Relaxed structures: In0.9375Ga0.0625As/AlAs0.875Sb0.125 on In0.625Al0.375As(001)

Each layer is strained to the substrate's lattice, and an alloy is one quasirandom cell.

Bulk AlAs0.875Sb0.125, strained in its (001) plane (AlAs0.875Sb0.125), relaxed in r2SCAN+rVV10:
{"group": "C2", "cell": {"a": 11.856, "b": 11.856, "c": 11.046, "beta": 90.0}, "sites": [["Al", "2a", 0, 0.0013, 0], ["Al", "2a", 0, 0.4869, 0], ["Al", "2b", 0, 0.0018, 0.5], ["Al", "2b", 0, 0.5002, 0.5], ["Al", "4c", 0.0005, 0.2485, 0.7469], ["Al", "4c", 0.0062, 0.756, 0.7425], ["Al", "4c", 0.2435, 0.9951, 0.7401], ["Al", "4c", 0.2438, 0.2555, 0.007], ["Al", "4c", 0.2491, 0.2491, 0.5022], ["Al", "4c", 0.2494, 0.0006, 0.2509], ["As", "4c", 0.123, 0.1252, 0.1278], ["As", "4c", 0.123, 0.125, 0.6222], ["As", "4c", 0.1249, 0.877, 0.3775], ["As", "4c", 0.125, 0.373, 0.3781], ["As", "4c", 0.1252, 0.8773, 0.873], ["As", "4c", 0.1254, 0.3725, 0.8712], ["As", "4c", 0.1271, 0.6251, 0.6222], ["Sb", "4c", 0.1265, 0.625, 0.1274]]}

A superlattice of the two layers (24 Al, 45 As, 1 Ga, 23 In and 3 Sb atoms), relaxed in r2SCAN:
96
Lattice="8.3835 0 0 0 8.3835 0 0 0 35.179" pbc="T T T"
In 0.004 4.203 0.746
In 4.186 4.19 0.724
In 4.153 0.005 0.778
In 0.038 8.373 0.801
As 6.281 0 2.303
As 2.102 4.182 2.318
As 6.281 4.193 2.294
As 2.102 0.01 2.387
In 2.097 2.115 3.939
In 6.286 2.098 3.868
In 2.101 6.268 3.894
In 6.282 6.287 3.862
As 4.202 6.283 5.441
As 8.373 6.283 5.43
As 4.222 2.101 5.477
As 8.353 2.101 5.474
In 4.22 4.212 7.027
In 8.355 4.214 7.022
In 4.217 8.364 7.019
In 8.357 8.362 7.015
As 2.094 0.002 8.539
As 2.094 4.191 8.541
As 6.289 4.29 8.636
As 6.289 8.286 8.634
In 2.095 2.096 10.098
In 6.288 2.099 10.091
In 2.096 6.288 10.095
Ga 6.287 6.286 10.087
As 4.296 6.283 11.549
As 8.279 6.282 11.547
As 4.197 2.103 11.647
As 8.378 2.102 11.649
In 4.216 4.219 13.177
In 8.359 4.22 13.176
In 4.233 8.358 13.154
In 8.341 8.356 13.154
As 2.095 4.217 14.718
As 2.095 8.358 14.654
As 6.288 4.198 14.775
As 6.288 8.378 14.772
In 2.093 2.064 16.224
In 6.291 2.097 16.331
In 2.095 6.322 16.273
In 6.288 6.287 16.344
As 0.041 2.074 17.87
As 4.151 2.072 17.862
As 0.031 6.31 17.888
As 4.16 6.309 17.884
Al 0.017 0.003 19.249
Al 4.175 0 19.239
Al 0.113 4.19 19.165
Al 4.078 4.189 19.154
As 2.101 4.193 20.627
Sb 6.283 4.192 20.591
As 2.101 8.381 20.62
As 6.283 8.382 20.594
Al 6.277 1.997 22.038
Al 2.107 2.087 21.976
Al 2.099 6.296 21.989
Al 6.286 6.385 22.049
As 0.014 2.079 23.326
As 4.179 2.078 23.377
As 0.014 6.303 23.369
As 4.179 6.304 23.381
Al 0.014 0.024 24.7
Al 4.179 0 24.742
Al 4.195 4.19 24.718
Al 8.383 4.167 24.677
As 2.075 0.019 26.055
As 6.309 0.018 26.061
As 2.076 4.171 26.051
As 6.31 4.172 26.057
Al 2.086 2.08 27.433
Al 1.998 6.301 27.353
Al 6.392 6.285 27.379
Al 6.298 2.096 27.455
As 0.016 2.082 28.81
As 4.175 2.074 28.8
As 0.019 6.304 28.817
Sb 4.18 6.298 28.816
Al 0.094 4.186 30.141
Al 0.009 0.011 30.213
Al 4.084 4.079 30.225
Al 4.186 0.1 30.296
As 2.075 0.021 31.619
As 6.309 0.025 31.617
As 2.067 4.171 31.635
Sb 6.304 4.177 31.635
Al 2.067 2.084 33.008
Al 2.093 6.3 32.971
Al 6.314 1.994 33.097
Al 6.287 6.399 33.058
As 4.167 2.072 34.341
As 0.023 6.314 34.349
As 4.166 6.315 34.343
As 0.023 2.07 34.398
